Relaxed structures from a DFT study of Hf(OMe)4 adsorbed on amorphous Si3N4 with 4.3 NH2 and 4.3 NH per nm²

They can include metastable forms and reference structures, such as a clean host or a free molecule. Learned potentials proposed many of the starting structures, and made any amorphous part.

A slab (C4H40HfN46O4Si31), relaxed in r2SCAN+rVV10 with the first 39 atoms held:
126
Lattice="10.7284 0 0 0.5929 10.8538 0 0 0 33" pbc="T T F"
H 2.188 4.547 5
H 5.754 2.33 5.18
H 10.494 4.261 5.169
H 3.997 7.335 5.398
H 6.981 8.052 5.417
H 3.483 2.948 5.589
H 6.258 10.457 5.727
H 5.228 4.859 5.786
Si 1.007 4.577 5.898
H 1.956 8.568 6.009
H 10.335 1.802 6.179
N 3.734 6.919 6.282
Si 5.192 1.868 6.478
N 3.711 2.662 6.536
N 8.811 6.255 6.483
H 2.967 10.382 6.474
N 5.474 0.144 6.553
H 8.732 0.884 6.606
H 11.187 8.916 6.608
N 0.959 6.191 6.706
Si 7.428 7.49 6.714
N 8.138 0.096 6.828
Si 4.791 5.75 6.882
Si 2.231 7.385 6.867
N 10.335 8.554 7.019
N 1.193 3.546 7.276
Si 10.277 6.88 7.401
N 3.258 10.443 7.433
Si 10.619 2.415 7.501
N 6.178 6.616 7.522
Si 6.697 0.455 7.707
N 6.376 2.136 7.84
Si 2.889 3.427 7.774
Si 9.291 9.658 7.783
Si 8.696 4.95 7.914
N 7.897 8.588 7.904
N 9.094 3.269 7.985
N 3.942 4.813 8.137
N 2.371 7.853 8.543
Si 2.252 0.804 8.599
N 0.536 1.128 8.567
Si 3.473 9.263 8.638
Si 7.496 3.033 8.833
N 9.794 5.97 8.785
N 7.275 4.742 8.893
N 3.067 2.268 9.001
N 4.975 8.66 9.044
Si 6.644 8.911 9.044
Si 6.422 6.202 9.215
N 7.122 10.529 9.34
N 9.69 10.47 9.33
Si 3.908 5.105 9.822
N 3.389 10.575 9.799
Si 10.572 0.209 9.931
Si 1.951 7.093 10.115
N 7.041 7.584 10.088
N 5.005 6.287 10.225
N 2.283 5.356 10.282
Si 10.009 5.78 10.45
N 7.791 2.469 10.455
Si 8.439 10.328 10.508
Si 3.658 2.462 10.616
N 4.627 3.807 10.607
Si 4.696 7.929 10.645
N 10.493 4.136 10.802
N 11.09 7.08 10.754
N 1.029 9.696 10.776
N 4.746 1.266 11.198
N 3.032 7.957 11.173
Si 4.4 10.696 11.174
N 10.488 1.377 11.251
Si 9.426 2.783 11.258
Si 1.412 4.275 11.366
N 8.928 8.861 11.367
Si 6.459 1.773 11.535
H 5.088 4.022 11.487
Si 10.619 8.598 11.452
N 2.217 2.738 11.583
N 8.728 6.049 11.553
Si 7.875 7.518 11.57
N 5.287 9.281 11.598
N 7.412 0.403 11.89
Si 1.264 1.425 12.154
H 8.47 5.274 12.151
Si 2.21 9.22 12.155
N 2.389 0.04 12.308
H 5.321 9.191 12.609
H 7.829 10.669 12.694
N 6.163 2.853 12.828
N 9.056 3.199 12.909
N 1.282 4.848 13.01
N 6.954 7.439 13.026
N 0.718 8.764 12.963
H 0.857 5.766 13.094
H 6.927 3.366 13.241
H 9.84 3.668 13.352
H 8.732 2.44 13.495
H 5.433 2.584 13.48
H 2.161 4.864 13.514
H 6.657 8.257 13.536
H 3.584 6.954 13.564
H 7.242 6.723 13.676
H 0.7 8.127 13.746
O 3.177 8.968 13.684
N 0.999 1.533 13.905
H 0.131 1.092 14.198
H 1.004 2.484 14.262
C 3.379 7.721 14.317
Hf 3.013 0.146 14.46
H 4.007 3.987 14.545
O 5.446 10.224 14.519
O 3.789 1.947 14.697
H 7.484 10.072 14.806
H 2.498 7.427 14.903
H 6.224 0.862 14.96
H 4.234 7.803 14.991
C 3.656 3.218 15.249
C 6.619 10.654 15.157
H 2.613 3.45 15.511
H 0.927 9.578 15.955
O 2.748 10.546 16.131
H 4.252 3.312 16.165
H 6.552 10.516 16.243
C 1.62 9.964 16.714
H 1.082 10.698 17.325
H 1.911 9.133 17.365

A slab (C4H40HfN46O4Si31), relaxed in r2SCAN+rVV10 with the first 39 atoms held:
126
Lattice="10.7284 0 0 0.5929 10.8538 0 0 0 33" pbc="T T F"
H 2.188 4.547 5
H 5.754 2.33 5.18
H 10.494 4.261 5.169
H 3.997 7.335 5.398
H 6.981 8.052 5.417
H 3.483 2.948 5.589
H 6.258 10.457 5.727
H 5.228 4.859 5.786
Si 1.007 4.577 5.898
H 1.956 8.568 6.009
H 10.335 1.802 6.179
N 3.734 6.919 6.282
Si 5.192 1.868 6.478
N 3.711 2.662 6.536
N 8.811 6.255 6.483
H 2.967 10.382 6.474
N 5.474 0.144 6.553
H 8.732 0.884 6.606
H 11.187 8.916 6.608
N 0.959 6.191 6.706
Si 7.428 7.49 6.714
N 8.138 0.096 6.828
Si 4.791 5.75 6.882
Si 2.231 7.385 6.867
N 10.335 8.554 7.019
N 1.193 3.546 7.276
Si 10.277 6.88 7.401
N 3.258 10.443 7.433
Si 10.619 2.415 7.501
N 6.178 6.616 7.522
Si 6.697 0.455 7.707
N 6.376 2.136 7.84
Si 2.889 3.427 7.774
Si 9.291 9.658 7.783
Si 8.696 4.95 7.914
N 7.897 8.588 7.904
N 9.094 3.269 7.985
N 3.942 4.813 8.137
N 2.371 7.853 8.543
Si 2.249 0.803 8.599
N 0.533 1.125 8.567
Si 3.474 9.262 8.636
Si 7.497 3.033 8.832
N 9.796 5.968 8.783
N 7.271 4.739 8.884
N 3.065 2.268 9.001
N 4.976 8.656 9.038
Si 6.647 8.909 9.046
Si 6.429 6.203 9.217
N 7.121 10.529 9.342
N 9.688 10.463 9.336
Si 3.911 5.11 9.823
N 3.389 10.574 9.797
Si 10.569 0.206 9.933
Si 1.945 7.095 10.116
N 7.057 7.581 10.084
N 5.013 6.289 10.236
N 2.285 5.36 10.283
Si 10.004 5.774 10.445
N 7.793 2.471 10.454
Si 8.435 10.326 10.514
Si 3.656 2.464 10.616
N 4.626 3.809 10.604
Si 4.689 7.934 10.638
N 10.498 4.136 10.807
N 11.084 7.077 10.761
N 1.027 9.694 10.779
N 4.746 1.27 11.2
N 3.029 7.957 11.172
Si 4.399 10.7 11.172
N 10.488 1.377 11.251
Si 9.427 2.785 11.261
Si 1.416 4.278 11.369
N 8.923 8.867 11.392
Si 6.46 1.779 11.533
H 5.095 4.016 11.483
N 8.686 6.015 11.506
Si 10.616 8.598 11.461
N 2.219 2.74 11.585
Si 7.884 7.51 11.574
N 5.286 9.284 11.584
N 7.409 0.408 11.893
Si 1.264 1.427 12.155
Si 2.21 9.223 12.155
N 2.389 0.041 12.306
H 8.602 5.346 12.261
H 5.382 9.2 12.591
H 7.833 10.681 12.702
N 6.17 2.871 12.821
N 9.068 3.187 12.918
N 1.291 4.85 13.013
N 0.723 8.764 12.967
H 0.889 5.777 13.102
N 7.074 7.468 13.083
H 6.953 3.362 13.229
H 9.857 3.65 13.36
H 6.653 6.61 13.405
H 8.753 2.42 13.5
H 5.456 2.59 13.486
H 2.166 4.838 13.524
H 3.525 6.946 13.56
H 6.724 8.264 13.591
O 3.184 8.97 13.682
H 0.699 8.136 13.757
N 1.005 1.533 13.907
H 0.14 1.088 14.203
H 1.007 2.483 14.266
C 3.382 7.725 14.316
Hf 3.024 0.146 14.454
H 4 3.988 14.534
O 5.458 10.221 14.515
O 3.805 1.948 14.685
H 7.494 10.075 14.826
H 2.525 7.458 14.947
H 4.271 7.789 14.949
H 6.228 0.864 14.964
C 3.668 3.215 15.242
C 6.625 10.657 15.164
H 2.627 3.436 15.522
H 0.916 9.629 15.941
H 4.278 3.313 16.148
O 2.756 10.56 16.126
H 6.547 10.523 16.25
C 1.587 10.052 16.699
H 1.045 10.842 17.232
H 1.828 9.264 17.421

A slab (C4H40HfN46O4Si31), relaxed in r2SCAN+rVV10 with the first 39 atoms held:
126
Lattice="10.7284 0 0 0.5929 10.8538 0 0 0 33" pbc="T T F"
H 2.188 4.547 5
H 5.754 2.33 5.18
H 10.494 4.261 5.169
H 3.997 7.335 5.398
H 6.981 8.052 5.417
H 3.483 2.948 5.589
H 6.258 10.457 5.727
H 5.228 4.859 5.786
Si 1.007 4.577 5.898
H 1.956 8.568 6.009
H 10.335 1.802 6.179
N 3.734 6.919 6.282
Si 5.192 1.868 6.478
N 3.711 2.662 6.536
N 8.811 6.255 6.483
H 2.967 10.382 6.474
N 5.474 0.144 6.553
H 8.732 0.884 6.606
H 11.187 8.916 6.608
N 0.959 6.191 6.706
Si 7.428 7.49 6.714
N 8.138 0.096 6.828
Si 4.791 5.75 6.882
Si 2.231 7.385 6.867
N 10.335 8.554 7.019
N 1.193 3.546 7.276
Si 10.277 6.88 7.401
N 3.258 10.443 7.433
Si 10.619 2.415 7.501
N 6.178 6.616 7.522
Si 6.697 0.455 7.707
N 6.376 2.136 7.84
Si 2.889 3.427 7.774
Si 9.291 9.658 7.783
Si 8.696 4.95 7.914
N 7.897 8.588 7.904
N 9.094 3.269 7.985
N 3.942 4.813 8.137
N 2.371 7.853 8.543
N 0.539 1.138 8.55
Si 2.26 0.795 8.611
Si 3.48 9.258 8.631
Si 7.497 3.032 8.848
N 9.794 5.98 8.792
N 7.279 4.752 8.901
N 3.063 2.267 9.007
N 4.977 8.632 8.98
Si 6.623 8.932 9.006
Si 6.403 6.202 9.218
N 7.093 10.534 9.332
N 9.643 10.528 9.296
Si 3.917 5.073 9.829
N 3.412 10.558 9.801
Si 10.52 0.272 9.876
Si 2.009 7.061 10.116
N 4.992 6.27 10.223
N 6.92 7.645 10.159
N 2.303 5.329 10.307
N 7.795 2.482 10.471
Si 10.045 5.764 10.452
Si 8.42 10.312 10.484
Si 3.646 2.441 10.634
N 4.632 3.777 10.615
Si 4.808 7.944 10.627
N 0.965 9.687 10.595
N 10.507 4.123 10.807
N 0.422 7.048 10.78
N 3.087 8.012 11.137
N 4.736 1.252 11.224
N 10.473 1.354 11.249
Si 9.434 2.776 11.279
N 8.974 8.822 11.277
Si 4.36 10.702 11.258
Si 1.422 4.239 11.405
Si 10.638 8.574 11.382
Si 6.451 1.736 11.537
H 5.105 3.997 11.488
N 8.761 6.062 11.544
N 2.208 2.689 11.61
Si 7.894 7.515 11.576
N 5.239 9.288 11.679
Si 2.165 9.361 11.798
N 7.27 0.27 11.86
H 6.196 9.574 11.877
H 8.397 5.279 12.073
Si 1.255 1.356 12.212
N 2.933 10.827 12.29
H 7.871 0.187 12.704
N 6.228 2.835 12.824
N 9.075 3.14 12.936
N 0.855 8.829 12.88
N 1.278 4.805 13.034
N 6.99 7.443 13.02
H 7.037 3.314 13.199
H 0.812 5.692 13.175
H 6.254 8.091 13.254
H 9.785 3.723 13.367
H 8.861 2.335 13.526
H 5.533 2.616 13.521
H 1.038 8.019 13.467
H 2.113 4.774 13.605
H 7.493 7.156 13.848
N 0.767 1.366 13.894
O 8.793 0.179 14.165
H 0.138 2.106 14.182
H 3.575 8.386 14.22
H 1.583 1.392 14.501
H 10.03 6.641 14.705
H 7.753 9.843 14.668
H 6.898 0.744 14.787
H 4.231 9.937 14.752
C 8.223 10.795 14.946
C 3.535 9.135 15.03
Hf 11.123 10.192 14.957
O 2.251 9.618 15.223
O 10.22 8.534 15.497
H 0.807 6.938 15.615
C 10.458 7.17 15.575
H 3.91 8.656 15.943
H 8.447 10.752 16.018
H 9.101 2.089 16.183
O 10.398 0.51 16.512
H 9.999 6.738 16.472
C 9.809 1.696 16.932
H 10.568 2.467 17.119
H 9.253 1.549 17.866

A slab (H28N46Si31), relaxed in r2SCAN+rVV10 with the first 39 atoms held:
105
Lattice="10.7284 0 0 0.5929 10.8538 0 0 0 26" pbc="T T F"
H 2.188 4.547 5
H 5.754 2.33 5.18
H 10.494 4.261 5.169
H 3.997 7.335 5.398
H 6.981 8.052 5.417
H 3.483 2.948 5.589
H 6.258 10.457 5.727
H 5.228 4.859 5.786
Si 1.007 4.577 5.898
H 1.956 8.568 6.009
H 10.335 1.802 6.179
N 3.734 6.919 6.282
Si 5.192 1.868 6.478
N 3.711 2.662 6.536
N 8.811 6.255 6.483
H 2.967 10.382 6.474
N 5.474 0.144 6.553
H 8.732 0.884 6.606
H 11.187 8.916 6.608
N 0.959 6.191 6.706
Si 7.428 7.49 6.714
N 8.138 0.096 6.828
Si 4.791 5.75 6.882
Si 2.231 7.385 6.867
N 10.335 8.554 7.019
N 1.193 3.546 7.276
Si 10.277 6.88 7.401
N 3.258 10.443 7.433
Si 10.619 2.415 7.501
N 6.178 6.616 7.522
Si 6.697 0.455 7.707
N 6.376 2.136 7.84
Si 2.889 3.427 7.774
Si 9.291 9.658 7.783
Si 8.696 4.95 7.914
N 7.897 8.588 7.904
N 9.094 3.269 7.985
N 3.942 4.813 8.137
N 2.371 7.853 8.543
Si 2.262 0.795 8.617
N 0.54 1.138 8.561
Si 3.485 9.262 8.629
Si 7.499 3.027 8.839
N 9.796 5.968 8.783
N 7.276 4.74 8.897
N 3.079 2.261 8.998
N 4.979 8.625 8.998
Si 6.638 8.918 9.039
Si 6.423 6.199 9.214
N 7.103 10.531 9.344
N 9.649 10.523 9.317
Si 3.923 5.091 9.825
N 3.428 10.559 9.808
Si 10.532 0.269 9.905
Si 1.964 7.063 10.103
N 7.035 7.588 10.097
N 5.012 6.282 10.248
N 2.299 5.338 10.285
Si 10.029 5.745 10.439
N 7.795 2.452 10.458
Si 8.427 10.339 10.509
Si 3.657 2.449 10.623
N 4.643 3.788 10.595
Si 4.701 7.943 10.613
N 0.963 9.673 10.607
N 10.51 4.111 10.787
N 11.108 7.046 10.76
N 3.034 7.985 11.144
N 4.74 1.268 11.246
N 10.505 1.355 11.277
Si 9.449 2.756 11.272
Si 4.375 10.704 11.267
Si 1.427 4.238 11.368
Si 10.635 8.571 11.421
N 8.958 8.86 11.372
Si 6.455 1.771 11.543
H 5.111 4.003 11.471
N 8.735 6.031 11.521
Si 7.915 7.511 11.542
N 2.224 2.708 11.578
N 5.264 9.276 11.583
Si 2.141 9.359 11.834
N 7.39 0.387 11.901
H 8.514 5.301 12.186
Si 1.306 1.398 12.276
N 2.941 10.812 12.317
H 5.749 9.114 12.459
H 7.861 10.667 12.723
N 6.214 2.889 12.82
N 9.064 3.215 12.911
N 0.858 8.802 12.874
N 1.294 4.838 13
N 7.026 7.628 13.033
H 0.977 5.798 13.07
H 7.024 3.355 13.207
H 6.391 6.866 13.24
H 9.84 3.743 13.302
H 8.873 2.43 13.524
H 5.485 2.696 13.49
H 2.134 4.731 13.554
H 0.97 8.124 13.614
H 7.616 7.777 13.843
N 1.023 1.737 13.925
H 0.661 2.634 14.206
H 0.689 0.988 14.511
